Relaxed structures: Ccce AuSn4(010) on Pa-3 RuTe2(100)

1 cell of AuSn4(010) on 1 of RuTe2(100), with [001] along [010]; the film is strained by −1.5% and −1.8% in the plane and +2.0% along its normal. The learned potential PET-MAD placed the film on the substrate, for up to three pairs of terminations. DFT then relaxed up to 6 Å on each side of the interface, with the rest of the substrate held and the rest of the film rigid, and the same atoms of each slab alone.

The interface (4 Au, 14 Ru, 16 Sn and 28 Te atoms), relaxed in r2SCAN+rVV10:
62
Lattice="6.4169 0 0 0 6.4169 0 0 0 48" pbc="T T F"
Te 5.562 2.361 7.438
Te 4.054 5.566 7.437
Ru 6.342 0.066 8.407
Ru 3.275 3.271 8.407
Te 2.391 0.839 8.989
Te 0.813 4.051 8.984
Te 5.585 0.839 10.676
Te 4.038 4.048 10.674
Ru 6.411 3.206 11.463
Ru 3.214 6.415 11.463
Te 2.395 2.395 12.276
Te 0.814 5.603 12.276
Te 5.603 2.395 13.857
Te 4.022 5.603 13.857
Ru 0 0 14.671
Ru 3.208 3.208 14.671
Te 2.395 0.814 15.485
Te 0.814 4.022 15.485
Te 5.603 0.814 17.065
Te 4.022 4.022 17.065
Ru 3.208 0 17.879
Ru 0 3.208 17.879
Te 2.395 2.395 18.693
Te 0.814 5.603 18.693
Te 5.603 2.395 20.274
Te 4.022 5.603 20.274
Ru 0 0 21.088
Ru 3.208 3.208 21.088
Te 2.395 0.814 21.902
Te 0.814 4.022 21.902
Te 5.595 0.828 23.478
Te 4.02 4.034 23.486
Ru 3.204 0.003 24.304
Ru 6.409 3.22 24.301
Te 2.384 2.399 25.111
Te 0.81 5.617 25.08
Te 5.569 2.415 26.716
Te 4.021 5.605 26.742
Ru 6.408 0.035 27.45
Ru 3.178 3.221 27.53
Te 2.313 0.875 28.258
Te 0.836 4.133 28.253
Sn 5.55 0.669 29.899
Sn 3.857 3.485 30.17
Au 3.193 6.203 30.927
Sn 1.293 2.094 31.281
Sn 0.753 5.054 31.256
Sn 4.348 2.641 33.55
Sn 3.408 5.831 33.679
Sn 0.043 4.732 34.016
Sn 1.325 1.495 34.068
Au 5.506 0.563 35.441
Au 2.297 3.769 35.432
Sn 3.372 1.639 36.988
Sn 0.152 2.707 37.04
Sn 4.435 4.84 37.05
Sn 1.222 5.901 36.997
Sn 0.798 1.897 39.833
Sn 3.798 5.659 39.848
Sn 3.614 2.052 39.882
Sn 0.983 5.502 39.894
Au 5.507 3.775 40.414

The strained slab of Ccce AuSn4(010) alone (4 Au and 16 Sn atoms), relaxed in r2SCAN+rVV10:
20
Lattice="6.4169 0 0 0 6.4169 0 0 0 23.04" pbc="T T F"
Au 2.295 0.565 6.54
Sn 4.063 2.402 7.126
Sn 0.526 5.147 7.133
Sn 0.473 2.318 7.198
Sn 4.116 5.23 7.2
Sn 1.232 1.624 9.979
Sn 4.437 2.71 10.007
Sn 0.154 4.842 10.012
Sn 3.36 5.924 9.982
Au 5.504 0.568 11.528
Au 2.296 3.774 11.519
Sn 3.37 1.644 13.075
Sn 0.151 2.712 13.127
Sn 4.434 4.845 13.137
Sn 1.22 5.906 13.084
Sn 0.797 1.902 15.92
Sn 3.796 5.664 15.935
Sn 3.612 2.057 15.968
Sn 0.982 5.507 15.981
Au 5.506 3.78 16.501
